Relaxed point defects in Pb8Zr5Ti3O24 (Pm)

Each is one defect in a periodic cell, named by the atoms that it adds and removes. Nearby atoms may have rearranged, and its site needn't be the most stable one. Unless it was free, the lattice is the bulk crystal's, which may come from another functional.

Co in place of one Ti atom (CoO48Pb16Ti5Zr10, charge +1, atomic moments summing to 1.9 μB), loosely relaxed in r2SCAN:
80
Lattice="8.1863 -8.0968 -0.0082 -8.1863 -8.0968 0.0082 -8.0481 0 -8.4191" pbc="T T T"
Pb -8.139 -6.131 -8.404
Pb -8.135 -1.967 -8.407
Pb -3.907 -10.15 -8.267
Pb -12.092 -6.042 -8.26
Pb -12.134 -10.154 -8.208
Pb -3.946 -6.039 -8.215
O -1.771 -10.132 -6.763
O -11.957 -8.128 -6.804
O -3.772 -8.064 -6.814
O -9.956 -6.06 -6.75
O -3.883 -12.145 -6.737
O -9.791 -10.138 -6.712
O -1.601 -6.055 -6.718
O -3.779 -4.048 -6.669
O -5.645 -14.069 -6.585
O -7.504 -12.143 -6.63
Co -5.787 -12.145 -6.551
O -5.643 -10.221 -6.582
O 0.33 -8.182 -6.557
O -5.672 -5.996 -6.573
O -5.668 -2.099 -6.572
O -7.855 -8.014 -6.547
O -7.794 -4.047 -6.472
Zr -10.003 -12.146 -6.358
Zr -14.06 -8.088 -6.404
Zr -9.934 -8.099 -6.352
Zr -5.872 -8.104 -6.414
Zr -1.75 -8.092 -6.359
Zr -9.912 -4.048 -6.354
Ti -5.942 -4.047 -6.321
O -5.63 -12.144 -4.749
O -5.724 -4.05 -4.508
O -1.802 -12.142 -4.368
O -9.953 -8.078 -4.363
O -5.67 -8.101 -4.409
O -1.764 -8.122 -4.37
O 2.519 -8.087 -4.417
O -1.631 -4.044 -4.382
Pb -4.242 -14.073 -4.206
Pb -4.239 -10.215 -4.209
Pb -4.201 -6.074 -4.078
Pb -4.212 -2.023 -4.078
Pb 0.289 -6.033 -3.951
Pb -7.902 -10.159 -3.937
Pb 0.303 -10.094 -3.932
Pb -7.889 -6.098 -3.916
O 0.408 -12.143 -2.456
O -7.766 -8.115 -2.507
O 0.42 -8.076 -2.515
O 0.443 -4.049 -2.475
O -3.947 -12.144 -2.363
O -5.851 -10.16 -2.438
O 2.309 -10.131 -2.421
O -5.875 -6.06 -2.415
O 2.334 -6.032 -2.444
O -3.921 -4.048 -2.355
O -1.496 -14.161 -2.281
O -1.491 -10.129 -2.28
Zr -1.909 -8.1 -2.251
O 4.264 -8.142 -2.286
O -3.923 -8.048 -2.277
O -1.506 -6.07 -2.328
O -1.507 -2.025 -2.324
Zr -1.897 -12.146 -2.239
Zr -10.093 -8.091 -2.242
Zr -1.892 -4.048 -2.23
Ti -5.908 -8.132 -2.104
Ti 2.279 -8.063 -2.114
Ti -5.915 -12.144 -1.968
Ti -5.936 -4.047 -2.046
O 2.315 -12.144 -0.255
O -5.959 -8.142 -0.295
O 2.228 -8.051 -0.304
O -1.567 -12.144 -0.184
O -1.561 -8.108 -0.231
O 6.627 -8.084 -0.238
O -1.66 -4.049 -0.209
O 2.28 -4.048 -0.212
Pb -0.08 -14.189 -0.037
Pb -0.079 -10.097 -0.035

Co in place of one Ti atom (CoO48Pb16Ti5Zr10, charge +3, atomic moments summing to 3.8 μB), loosely relaxed in r2SCAN:
80
Lattice="8.1863 -8.0968 -0.0082 -8.1863 -8.0968 0.0082 -8.0481 0 -8.4191" pbc="T T T"
Pb -3.93 -10.319 -8.288
Pb -12.189 -10.115 -8.326
Pb -7.979 -10.134 -8.263
Pb -12.186 -6.008 -8.282
Pb -8.006 -2.001 -8.28
Pb -7.89 -14.131 -8.232
Pb -7.834 -6.008 -8.23
Pb -3.908 -5.864 -8.245
O -7.739 -7.989 -6.824
O -9.902 -6.091 -6.844
O -1.728 -6.077 -6.836
O -3.839 -8.223 -6.74
O 0.344 -7.964 -6.722
O -5.659 -6.054 -6.677
O -3.81 -3.993 -6.66
O -5.848 -2.128 -6.693
O -3.83 -12.063 -6.62
O -5.859 -10.201 -6.613
O -11.935 -8.279 -6.612
O -7.759 -4.202 -6.592
O -5.603 -14.123 -6.523
O -7.724 -12.357 -6.537
Zr -9.949 -12.149 -6.373
O -9.52 -10.154 -6.363
O -1.45 -10.14 -6.366
Zr -14.023 -8.116 -6.368
Zr -9.916 -8.105 -6.427
Zr -1.793 -8.107 -6.424
Zr -9.95 -4.075 -6.388
Ti -5.877 -4.052 -6.321
Ti -5.879 -12.136 -6.238
Zr -5.828 -8.121 -6.167
O -5.757 -4.058 -4.528
O -1.772 -12.449 -4.387
O -5.739 -12.136 -4.421
O 2.304 -8.347 -4.371
O -9.703 -7.957 -4.398
O -1.553 -7.898 -4.392
O -1.658 -4.345 -4.375
Pb 0.163 -10.167 -4.152
O -5.861 -8.124 -4.233
Pb 0.047 -6.059 -4.181
Pb -3.959 -13.915 -4.091
Pb -8.087 -10.03 -4.074
Pb -3.972 -2.161 -4.067
Pb -8.106 -6.08 -4.023
Pb -4.103 -6.014 -3.993
Pb -3.983 -10.117 -3.939
O -1.777 -10.132 -2.664
O -1.836 -2.062 -2.662
Co 2.327 -8.4 -2.489
O 4.188 -8.177 -2.508
O 2.185 -5.937 -2.524
O -3.884 -12.201 -2.406
O 0.363 -12.056 -2.425
O 0.569 -8.524 -2.372
O -3.85 -7.975 -2.366
O -5.931 -6.079 -2.379
O -3.879 -4.229 -2.413
O 2.574 -10.231 -2.324
O 0.357 -3.803 -2.341
O -1.631 -14.198 -2.232
O -5.676 -10.058 -2.24
O -7.854 -8.234 -2.244
Zr -10.107 -8.133 -2.159
Zr -1.873 -8.109 -2.17
O -1.366 -6.111 -2.185
Zr -1.806 -4.082 -2.155
Zr -1.816 -12.136 -2.143
Ti -5.981 -11.93 -2.096
Ti -6 -8.051 -2.081
Ti -5.962 -4.133 -2.09
O 2.268 -6.859 -1.455
O 2.33 -12.242 -0.311
O 2.342 -4.117 -0.342
O -1.704 -11.936 -0.152
O -1.743 -8.44 -0.199
O 6.35 -8.417 -0.209
O -5.818 -8.016 -0.242
O -1.844 -3.78 -0.166

Co in place of one Ti atom (CoO48Pb16Ti5Zr10, charge -3, atomic moments summing to 2.1 μB), loosely relaxed in r2SCAN:
80
Lattice="8.1863 -8.0968 -0.0082 -8.1863 -8.0968 0.0082 -8.0481 0 -8.4191" pbc="T T T"
Pb -8.001 -14.225 -8.33
Pb -3.942 -10.167 -8.293
Pb -7.985 -10.132 -8.293
Pb -12.236 -6.078 -8.332
Pb -8.032 -6.077 -8.335
Pb -7.997 -2.076 -8.338
O -9.966 -10.116 -6.901
O -1.799 -10.14 -6.916
O -5.906 -14.077 -6.716
O -3.798 -12.301 -6.727
O -3.758 -7.97 -6.724
O -5.896 -6.024 -6.674
O -3.743 -4.198 -6.725
O 0.365 -8.35 -6.631
O -7.813 -8.324 -6.642
O -11.932 -7.771 -6.632
O -7.725 -11.883 -6.51
O -5.509 -10.192 -6.542
Ti -5.92 -4.033 -6.46
O -7.772 -3.807 -6.514
O -5.518 -2.062 -6.511
Zr -9.941 -12.145 -6.4
Zr -14.011 -8.107 -6.389
Zr -9.933 -8.115 -6.377
Zr -5.817 -8.104 -6.363
Zr -1.758 -8.085 -6.403
O -9.515 -6.06 -6.441
O -1.329 -6.067 -6.447
Zr -9.97 -4.061 -6.363
Ti -5.87 -12.145 -6.35
O -5.628 -4.098 -4.586
O -5.694 -12.217 -4.546
O -1.818 -11.863 -4.398
O -1.712 -8.375 -4.416
O -9.874 -8.334 -4.393
O -5.773 -7.964 -4.375
O 2.451 -8.011 -4.412
O -1.814 -3.746 -4.418
Pb -4.127 -2.207 -4.154
Pb -4.135 -6.007 -4.06
Pb -4.138 -14.25 -3.961
Pb -4.115 -10.32 -3.96
Pb 0.155 -10.05 -4.033
Pb -7.807 -6.131 -3.981
Pb -7.998 -10.252 -3.945
Pb 0.392 -6.032 -3.917
O -1.718 -14.169 -2.616
O -1.761 -6.084 -2.643
O 0.397 -12.221 -2.529
O 2.288 -10.157 -2.502
O 0.362 -8.045 -2.462
O 0.217 -4.151 -2.529
O -5.93 -9.991 -2.353
O 4.304 -8.161 -2.354
O -7.816 -7.933 -2.412
O -5.771 -5.974 -2.395
O -3.916 -3.959 -2.387
O -3.897 -8.119 -2.343
O 2.387 -6.218 -2.319
Zr -1.784 -12.161 -2.204
Co -5.915 -12.123 -2.236
O -3.79 -12.03 -2.221
O -1.501 -10.113 -2.185
Zr -10.04 -8.099 -2.213
Zr -1.88 -8.088 -2.219
Zr -1.83 -4.077 -2.208
O -1.504 -2.026 -2.155
Ti -5.912 -8.152 -2.136
Ti 2.271 -8.144 -2.129
Ti -5.929 -4.007 -2.1
O 2.27 -12.036 -0.316
O 2.289 -8.244 -0.297
O -5.862 -8.087 -0.263
O -1.568 -12.346 -0.188
O 6.549 -7.894 -0.224
O -1.679 -7.822 -0.219
O -1.667 -4.271 -0.189
Pb -4.24 -10.382 -0.052
Pb 3.826 -5.858 -0.067
O 2.314 -3.962 -0.039

Co in place of one Ti atom (CoO48Pb16Ti5Zr10, charge -2, atomic moments summing to 3 μB), loosely relaxed in r2SCAN:
80
Lattice="8.1863 -8.0968 -0.0082 -8.1863 -8.0968 0.0082 -8.0481 0 -8.4191" pbc="T T T"
Pb -12.341 -10.27 -8.374
Pb -8.024 -10.079 -8.351
Pb -4.026 -10.097 -8.358
Pb -4.04 -5.842 -8.374
Pb -8.007 -14.157 -8.316
Pb -8.027 -6.054 -8.327
Pb -12.125 -5.976 -8.313
Pb -8.035 -2.005 -8.341
O -9.999 -6.073 -6.89
O -1.782 -6.083 -6.887
O -3.792 -12.015 -6.775
O -5.897 -10.224 -6.741
O -3.75 -8.407 -6.659
O -11.951 -8.317 -6.694
O 0.367 -7.895 -6.674
O -3.746 -3.911 -6.7
O -5.899 -2.097 -6.685
O -5.505 -14.115 -6.561
O -7.827 -7.865 -6.626
O -7.72 -12.408 -6.545
O -9.521 -10.139 -6.465
O -1.338 -10.146 -6.468
O -5.506 -6.044 -6.512
O -7.765 -4.309 -6.507
Zr -9.931 -12.148 -6.382
Ti -5.867 -12.148 -6.393
Zr -14.013 -8.09 -6.364
Zr -9.948 -8.12 -6.385
Zr -5.834 -8.102 -6.395
Zr -1.746 -8.095 -6.385
Ti -5.925 -4.068 -6.426
Zr -9.964 -4.045 -6.373
O -5.663 -12.099 -4.595
O -5.662 -4.015 -4.577
O -1.833 -12.418 -4.401
O 2.401 -8.268 -4.395
O -5.743 -8.184 -4.409
O -9.897 -7.858 -4.399
O -1.67 -7.899 -4.397
O -1.752 -4.339 -4.403
Pb -4.142 -5.93 -4.132
Pb -4.143 -2.045 -4.055
Pb -4.113 -13.954 -4.023
Pb -4.136 -10.065 -3.97
Pb 0.354 -10.071 -3.994
Pb -8.033 -6.134 -4.016
Pb 0.193 -5.959 -3.983
Pb -7.787 -10.152 -3.91
O -1.709 -10.132 -2.585
O -1.692 -2.031 -2.605
O 0.375 -12.104 -2.509
O -5.89 -6.056 -2.499
O 0.306 -3.968 -2.531
O 2.397 -10.239 -2.396
O 0.39 -8.272 -2.41
O 4.273 -8.165 -2.366
O -7.814 -8.137 -2.434
O -3.884 -8.034 -2.359
O 2.289 -6.207 -2.419
O -3.894 -4.155 -2.367
O -3.87 -12.242 -2.303
O -5.801 -9.997 -2.335
O -1.544 -14.184 -2.199
Zr -1.833 -12.139 -2.21
Zr -10.08 -8.114 -2.215
Zr -1.861 -8.1 -2.223
O -1.465 -6.082 -2.177
Zr -1.829 -4.037 -2.215
Co -5.954 -12.199 -2.057
Ti -5.922 -8.057 -2.115
Ti 2.268 -8.047 -2.142
Ti -5.947 -4.086 -2.11
O 2.266 -12.281 -0.326
O 2.327 -8.094 -0.293
O -5.883 -7.981 -0.294
O -1.621 -11.974 -0.198
O 6.486 -8.366 -0.23
O -1.649 -8.3 -0.217
O -1.637 -3.87 -0.199
O 2.337 -4.157 -0.07

Co in place of one Ti atom (CoO48Pb16Ti5Zr10, atomic moments summing to 4.8 μB), loosely relaxed in r2SCAN:
80
Lattice="8.1863 -8.0968 -0.0082 -8.1863 -8.0968 0.0082 -8.0481 0 -8.4191" pbc="T T T"
Pb -8.07 -14.238 -8.372
Pb -8.096 -10.147 -8.4
Pb -8.094 -2.068 -8.398
Pb -3.95 -10.179 -8.294
Pb -8.074 -6.089 -8.343
Pb -12.132 -10.209 -8.22
Pb -12.078 -6.005 -8.248
Pb -3.894 -5.994 -8.207
O -1.795 -6.06 -6.858
O -3.771 -12.061 -6.802
O -11.951 -8.207 -6.797
O -3.76 -8.163 -6.821
O -9.971 -6.066 -6.825
O -5.798 -10.189 -6.744
O -3.794 -3.96 -6.701
O -5.803 -2.11 -6.676
O -5.568 -14.104 -6.59
O -7.754 -12.271 -6.585
O -9.723 -10.129 -6.61
O -1.524 -10.118 -6.606
Ti -5.901 -12.149 -6.457
O -7.847 -7.919 -6.538
O 0.342 -7.88 -6.537
O -5.581 -5.995 -6.547
O -7.754 -4.183 -6.509
Zr -14.035 -8.104 -6.399
Zr -9.937 -8.099 -6.353
Zr -5.854 -8.111 -6.426
Zr -1.746 -8.092 -6.368
Zr -9.933 -4.048 -6.36
Zr -9.922 -12.152 -6.342
Ti -5.9 -4.055 -6.288
O -5.64 -12.081 -4.65
O -5.741 -3.991 -4.491
O -1.826 -12.288 -4.383
O 2.513 -8.176 -4.419
O -5.661 -8.13 -4.427
O -9.957 -7.996 -4.363
O -1.774 -7.891 -4.379
O -1.662 -4.192 -4.362
Pb -4.202 -14.013 -4.138
Pb -4.165 -6.155 -4.092
Pb -4.178 -10.209 -4.038
Pb -7.962 -6.095 -3.951
Pb 0.247 -6.095 -3.975
Pb -4.166 -1.971 -4.021
Pb -7.804 -10.133 -3.918
Pb 0.342 -10.131 -3.929
O 0.365 -12.116 -2.484
O -1.626 -10.119 -2.47
O -7.777 -8.105 -2.514
O 0.404 -8.146 -2.518
O -5.895 -6.055 -2.464
O 2.335 -6.102 -2.467
O 0.491 -4.022 -2.481
O -3.964 -12.155 -2.372
O 2.32 -10.16 -2.412
O -5.825 -10.085 -2.402
O -1.498 -2.045 -2.421
O 4.277 -8.2 -2.29
O -3.907 -7.994 -2.3
O -3.915 -4.066 -2.317
O -1.549 -14.176 -2.244
Zr -1.886 -12.15 -2.22
Zr -10.069 -8.11 -2.222
Zr -1.875 -8.093 -2.22
O -1.437 -6.06 -2.224
Zr -1.901 -4.055 -2.237
Ti -5.919 -8.091 -2.09
Ti 2.272 -8.052 -2.113
Ti -5.944 -4.077 -2.086
Co -5.935 -12.189 -2.001
O 2.268 -12.205 -0.309
O -5.979 -8.042 -0.293
O 2.216 -8.027 -0.312
O 2.277 -4.11 -0.258
O -1.691 -12.016 -0.211
O -1.574 -8.191 -0.222
O 6.641 -8.195 -0.231
O -1.59 -3.949 -0.22

Co in place of one Ti atom (CoO48Pb16Ti5Zr10, charge +2, atomic moments summing to 1 μB), loosely relaxed in r2SCAN:
80
Lattice="8.1863 -8.0968 -0.0082 -8.1863 -8.0968 0.0082 -8.0481 0 -8.4191" pbc="T T T"
Pb -8.099 -6.044 -8.352
Pb -8.099 -2.052 -8.352
Pb -3.807 -10.142 -8.3
Pb -11.992 -6.05 -8.292
Pb -12.165 -10.08 -8.228
Pb -3.978 -6.113 -8.236
O -5.653 -14.026 -6.791
Co -5.708 -12.145 -6.837
O -3.813 -12.145 -6.753
O -5.654 -10.264 -6.791
O -11.949 -8.091 -6.816
O -3.763 -8.102 -6.825
O -9.818 -10.129 -6.686
O -1.715 -10.138 -6.744
O -9.902 -6.055 -6.736
O -1.632 -6.064 -6.694
O -3.818 -4.048 -6.62
O -7.848 -8.064 -6.517
O 0.339 -8.128 -6.525
O -5.677 -6.023 -6.54
O -7.781 -4.048 -6.488
O -5.678 -2.073 -6.54
Zr -10.045 -12.145 -6.361
O -7.505 -12.145 -6.358
Zr -5.862 -8.158 -6.428
Zr -14.048 -8.035 -6.421
Zr -9.927 -8.099 -6.335
Zr -1.74 -8.093 -6.344
Zr -9.954 -4.049 -6.315
Ti -5.927 -4.048 -6.343
O -6.606 -12.145 -5.234
O -5.716 -4.048 -4.495
O -5.625 -8.168 -4.426
O -1.877 -8.244 -4.358
O 2.561 -8.026 -4.434
O -1.623 -4.049 -4.39
O -1.687 -12.146 -4.322
O -10.064 -7.948 -4.349
Pb -4.192 -6.021 -4.165
Pb -4.192 -2.074 -4.165
Pb -4.062 -14.353 -4.007
Pb 0.256 -10.162 -3.955
Pb -4.062 -9.937 -4.008
Pb -7.872 -10.144 -3.928
Pb -7.93 -6.03 -3.948
Pb 0.313 -6.049 -3.936
O 0.462 -12.145 -2.458
O -7.774 -8.077 -2.489
O 0.412 -8.117 -2.497
O 0.446 -4.048 -2.492
O -5.885 -10.194 -2.442
O 2.381 -10.1 -2.437
O -5.805 -6.094 -2.429
O 2.302 -6 -2.45
O -3.89 -4.048 -2.443
O -1.485 -14.146 -2.258
O -3.939 -12.145 -2.271
O -1.485 -10.144 -2.259
O -3.897 -8.25 -2.294
O 4.289 -7.943 -2.302
O -1.535 -6.083 -2.335
Zr -1.859 -4.049 -2.255
O -1.535 -2.014 -2.335
Zr -1.9 -12.144 -2.173
Zr -10.041 -8.105 -2.21
Zr -1.854 -8.089 -2.218
Ti -5.927 -8.086 -2.112
Ti 2.259 -8.106 -2.12
Ti -5.883 -4.048 -2.109
Ti -5.913 -12.145 -1.917
O 2.435 -12.145 -0.321
O -5.937 -8.165 -0.309
O 2.249 -8.028 -0.316
O -1.577 -8.109 -0.204
O 6.61 -8.084 -0.213
O -1.622 -4.048 -0.22
O 2.234 -4.048 -0.155
O -1.481 -12.145 -0.13
Pb -0.077 -14.236 -0.015
Pb -0.077 -10.053 -0.015

Mn in place of one Zr atom (MnO48Pb16Ti6Zr9, charge +3), loosely relaxed in r2SCAN:
80
Lattice="8.1863 -8.0968 -0.0082 -8.1863 -8.0968 0.0082 -8.0481 0 -8.4191" pbc="T T T"
Pb -8.109 -10.144 -8.36
Pb -8.107 -6.061 -8.356
Pb -7.959 -14.071 -8.268
Pb -3.922 -10.16 -8.285
Pb -3.921 -6.04 -8.283
Pb -7.96 -2.129 -8.27
Pb -12.101 -10.154 -8.187
Pb -12.1 -6.045 -8.187
O -3.719 -8.099 -6.856
O -1.683 -10.076 -6.805
O -1.682 -6.122 -6.804
O -3.802 -12.131 -6.734
O -5.71 -10.207 -6.676
O -9.846 -10.148 -6.668
O 0.313 -8.1 -6.673
O -9.85 -6.05 -6.668
O -5.708 -5.99 -6.675
O -3.8 -4.065 -6.734
O -5.688 -14.113 -6.587
O -7.745 -12.246 -6.579
O -11.955 -8.099 -6.648
O -7.841 -8.094 -6.6
O -7.745 -3.952 -6.58
O -5.689 -2.085 -6.586
Zr -5.84 -8.1 -6.485
Zr -9.953 -12.177 -6.369
Ti -5.867 -12.126 -6.367
Ti -5.867 -4.073 -6.367
Zr -9.954 -4.021 -6.37
Zr -14.051 -8.099 -6.308
Zr -9.925 -8.099 -6.333
Zr -1.74 -8.099 -6.24
O -5.7 -12.149 -4.542
O -5.673 -8.1 -4.479
O -5.7 -4.049 -4.541
O -1.683 -12.064 -4.376
O -1.683 -4.132 -4.376
O -1.806 -8.102 -4.304
O 2.492 -8.098 -4.295
O -9.755 -8.097 -4.249
Pb -4.221 -14.056 -4.063
Pb -4.222 -2.144 -4.063
Pb 0.201 -10.332 -3.971
Pb -4.159 -10.077 -4.042
Pb -7.883 -6.211 -3.952
Pb -4.161 -6.122 -4.045
Pb 0.203 -5.866 -3.972
Pb -7.881 -9.99 -3.949
O -1.651 -14.373 -2.483
O 0.38 -12.219 -2.478
O -7.74 -8.099 -2.506
O 4.665 -8.099 -2.482
O 0.379 -3.98 -2.478
O -1.651 -1.823 -2.484
O -3.92 -12.193 -2.355
O -5.836 -10.125 -2.399
O 2.318 -10.131 -2.432
Mn -10.067 -8.1 -2.365
O 0.307 -8.098 -2.352
O -5.835 -6.074 -2.399
O 2.319 -6.065 -2.431
O -3.921 -4.003 -2.355
O -1.591 -10.168 -2.28
O -3.931 -8.1 -2.327
O -1.594 -6.031 -2.282
Zr -1.875 -12.204 -2.219
Zr -1.901 -8.1 -2.151
Ti 2.077 -8.1 -2.196
Zr -1.876 -3.996 -2.218
Ti -5.927 -12.107 -2.049
Ti -5.897 -8.099 -2.022
Ti -5.927 -4.094 -2.05
O 6.635 -8.098 -0.767
O 2.351 -8.099 -0.388
O 2.256 -12.203 -0.289
O 2.258 -3.996 -0.288
O -1.61 -12.193 -0.223
O -5.898 -8.099 -0.237
O -1.613 -4.003 -0.224
O -1.692 -8.098 -0.14

Mn in place of one Zr atom (MnO48Pb16Ti6Zr9, charge +1, atomic moments summing to 1.9 μB), loosely relaxed in r2SCAN:
80
Lattice="8.1863 -8.0968 -0.0082 -8.1863 -8.0968 0.0082 -8.0481 0 -8.4191" pbc="T T T"
Pb -8.114 -10.167 -8.377
Pb -8.113 -6.031 -8.372
Pb -3.933 -10.166 -8.284
Pb -3.93 -6.032 -8.283
Pb -12.101 -10.19 -8.173
Pb -12.099 -6.007 -8.173
O -1.669 -10.076 -6.823
O -3.725 -8.102 -6.822
O -1.672 -6.122 -6.822
O -3.781 -12.128 -6.735
O -9.86 -10.147 -6.668
O -11.963 -8.101 -6.669
O 0.309 -8.097 -6.705
O -9.867 -6.051 -6.669
O -3.78 -4.067 -6.735
O -5.675 -14.109 -6.578
O -5.684 -10.201 -6.649
O -7.85 -8.092 -6.559
O -5.679 -5.998 -6.648
O -5.679 -2.09 -6.58
O -7.751 -12.175 -6.55
Zr -5.85 -8.1 -6.459
O -7.751 -4.031 -6.549
Zr -9.929 -12.188 -6.372
Ti -5.903 -12.145 -6.361
Ti -5.903 -4.054 -6.362
Zr -9.929 -4.01 -6.372
Zr -14.059 -8.1 -6.334
Zr -9.929 -8.099 -6.334
Zr -1.748 -8.099 -6.258
O -5.697 -12.14 -4.539
O -5.668 -8.098 -4.453
O -5.696 -4.059 -4.539
O -1.688 -12.032 -4.377
O -1.688 -4.163 -4.377
O -9.781 -8.099 -4.268
O -1.759 -8.103 -4.32
O 2.485 -8.099 -4.325
Pb -4.164 -14.115 -4.057
Pb -4.197 -10.13 -4.084
Pb -4.194 -6.069 -4.086
Pb -4.164 -2.084 -4.056
Pb 0.224 -10.288 -3.947
Pb -7.943 -10.003 -3.947
Pb -7.942 -6.196 -3.947
Pb 0.222 -5.91 -3.947
O 0.391 -12.183 -2.465
O -7.757 -8.099 -2.493
O 0.391 -4.015 -2.465
O -1.656 -14.284 -2.411
O -3.92 -12.166 -2.36
O -5.843 -10.128 -2.401
O 2.339 -10.127 -2.432
Mn -10.057 -8.099 -2.351
O 0.35 -8.098 -2.371
O 4.614 -8.1 -2.438
O -5.842 -6.07 -2.403
O 2.339 -6.07 -2.433
O -3.921 -4.03 -2.361
O -1.654 -1.915 -2.409
O -1.542 -10.147 -2.279
O -3.926 -8.101 -2.309
O -1.545 -6.052 -2.28
Zr -1.881 -12.21 -2.23
Zr -1.907 -8.098 -2.159
Ti 2.126 -8.099 -2.176
Zr -1.881 -3.991 -2.229
Ti -5.923 -12.111 -2.054
Ti -5.888 -8.1 -2.055
Ti -5.924 -4.089 -2.053
O 6.673 -8.098 -0.664
O 2.344 -8.098 -0.364
O 2.282 -12.176 -0.291
O -5.922 -8.099 -0.262
O 2.283 -4.024 -0.291
O -1.609 -12.163 -0.219
O -1.611 -4.035 -0.219
O -1.668 -8.099 -0.148
Pb -0.027 -14.218 -0.007
Pb -0.029 -1.976 -0.011

Mn in place of one Zr atom (MnO48Pb16Ti6Zr9, charge -1, atomic moments summing to 3.9 μB), loosely relaxed in r2SCAN:
80
Lattice="8.1863 -8.0968 -0.0082 -8.1863 -8.0968 0.0082 -8.0481 0 -8.4191" pbc="T T T"
Pb -8.091 -6.16 -8.341
Pb -3.916 -5.98 -8.254
Pb -8.089 -1.943 -8.339
Pb -12.103 -10.216 -8.245
Pb -3.896 -10.198 -8.208
Pb -12.079 -5.999 -8.204
O -9.838 -10.146 -6.777
O -11.951 -8.127 -6.793
O -3.765 -8.059 -6.801
O -1.647 -6.048 -6.788
O -3.755 -4.05 -6.767
O -5.706 -14.101 -6.655
O -7.772 -12.143 -6.661
O -3.799 -12.146 -6.717
O -5.704 -10.188 -6.65
O -1.734 -10.127 -6.711
O -9.915 -6.065 -6.704
O 0.335 -8.215 -6.564
O -7.85 -7.982 -6.557
O -5.669 -5.986 -6.625
O -5.66 -2.109 -6.62
Ti -5.897 -12.145 -6.401
Zr -14.039 -8.08 -6.39
Zr -9.932 -8.118 -6.364
Zr -5.851 -8.114 -6.397
Zr -1.745 -8.074 -6.372
O -7.772 -4.045 -6.432
Zr -9.924 -12.147 -6.324
Zr -9.922 -4.049 -6.3
Ti -5.896 -4.048 -6.348
O -5.752 -12.143 -4.597
O -5.638 -4.049 -4.545
O -9.943 -8.143 -4.373
O 2.485 -8.143 -4.415
O -5.706 -8.04 -4.407
O -1.756 -8.046 -4.38
O -1.721 -4.049 -4.383
O -1.834 -12.143 -4.296
Pb -4.144 -6.129 -4.076
Pb -4.154 -1.98 -4.085
Pb -4.086 -14.011 -3.965
Pb -4.08 -10.3 -3.97
Pb 0.296 -10.173 -3.932
Pb -7.909 -10.098 -3.909
Pb 0.278 -6.098 -3.921
Pb -7.889 -6.025 -3.917
O 0.508 -12.141 -2.541
O 0.388 -8.164 -2.498
O -7.797 -8.031 -2.489
O 0.372 -4.046 -2.507
O -1.631 -14.074 -2.351
O -4.061 -12.145 -2.416
O -1.636 -10.217 -2.354
O -5.916 -10.117 -2.419
O 2.375 -10.125 -2.427
O -5.814 -6.064 -2.418
O 2.265 -6.075 -2.424
Mn -1.782 -12.146 -2.302
O -3.91 -8.113 -2.317
O 4.277 -8.066 -2.325
O -1.53 -6.092 -2.325
O -3.876 -4.046 -2.346
O -1.536 -2.004 -2.327
Zr -1.877 -8.15 -2.232
Zr -10.061 -8.043 -2.225
Zr -1.839 -4.049 -2.186
Ti -5.911 -8.104 -2.102
Ti 2.274 -8.098 -2.111
Ti -5.851 -4.051 -2.077
Ti -5.959 -12.148 -2.017
O -1.571 -12.143 -0.408
O 2.315 -12.144 -0.3
O -5.949 -8.135 -0.311
O 2.236 -8.063 -0.321
O 2.244 -4.046 -0.252
O -1.585 -8.091 -0.232
O 6.601 -8.105 -0.239
O -1.66 -4.044 -0.172
Pb -0.089 -14.031 -0.077
Pb -0.087 -10.258 -0.072

Mn in place of one Zr atom (MnO48Pb16Ti6Zr9, charge -3, atomic moments summing to 3.9 μB), loosely relaxed in r2SCAN:
80
Lattice="8.1863 -8.0968 -0.0082 -8.1863 -8.0968 0.0082 -8.0481 0 -8.4191" pbc="T T T"
Pb -8.072 -6.158 -8.37
Pb -8.077 -1.943 -8.37
Pb -3.915 -10.173 -8.259
Pb -12.102 -6.023 -8.253
Pb -12.13 -10.201 -8.234
Pb -3.945 -5.995 -8.243
O -3.784 -12.147 -6.864
O -1.753 -10.124 -6.774
O -11.953 -8.126 -6.817
O -3.768 -8.058 -6.823
O -9.931 -6.068 -6.763
O -3.771 -4.052 -6.754
O -5.686 -14.109 -6.663
O -5.679 -10.181 -6.653
O -9.854 -10.122 -6.737
O -1.659 -6.073 -6.746
O -5.657 -5.986 -6.602
O -5.645 -2.108 -6.593
O -7.73 -12.141 -6.47
O 0.337 -8.237 -6.526
O -7.849 -7.963 -6.517
Zr -9.921 -12.147 -6.357
Ti -5.894 -12.146 -6.443
Zr -14.043 -8.075 -6.387
Zr -9.93 -8.107 -6.367
Zr -5.855 -8.118 -6.391
Zr -1.744 -8.087 -6.375
Zr -9.92 -4.047 -6.387
O -7.759 -4.043 -6.423
Ti -5.889 -4.049 -6.328
O -5.578 -12.148 -4.625
O -5.634 -4.051 -4.521
O -1.994 -12.131 -4.441
O -10.007 -8.112 -4.385
O -1.819 -8.082 -4.392
O 2.52 -8.136 -4.416
O -5.675 -8.043 -4.404
O -1.757 -4.051 -4.382
Pb -4.177 -1.966 -4.052
Pb -4.035 -13.959 -3.987
Pb -4.018 -10.361 -3.997
Pb -4.171 -6.136 -4.041
Pb 0.247 -10.169 -3.88
Pb -7.866 -10.128 -3.924
Pb 0.321 -6.066 -3.937
Pb -7.929 -6.031 -3.862
O 0.458 -12.142 -2.558
O 0.382 -4.049 -2.585
O -7.81 -8.106 -2.541
O 0.375 -8.09 -2.548
O -4.005 -12.148 -2.38
O -5.897 -10.147 -2.417
O 2.321 -10.132 -2.416
O -5.868 -6.057 -2.402
O -1.515 -6.07 -2.351
O 2.286 -6.047 -2.424
O -1.519 -2.026 -2.354
O -1.538 -14.177 -2.308
O -1.543 -10.115 -2.307
O -3.892 -8.053 -2.281
O 4.294 -8.128 -2.293
O -3.883 -4.049 -2.281
Mn -1.884 -12.148 -2.218
Zr -10.056 -8.083 -2.233
Zr -1.871 -8.111 -2.241
Zr -1.844 -4.047 -2.233
Ti -5.902 -8.133 -2.109
Ti 2.281 -8.066 -2.117
Ti -5.895 -4.047 -2.066
Ti -5.937 -12.142 -2.007
O 2.218 -12.139 -0.267
O -5.967 -8.175 -0.289
O 2.217 -8.024 -0.298
O -1.557 -8.074 -0.225
O 6.629 -8.118 -0.233
O -1.55 -4.048 -0.228
O 2.233 -4.044 -0.225
Pb -0.149 -14.056 -0.144
O -1.514 -12.145 -0.145
Pb -0.149 -10.237 -0.14
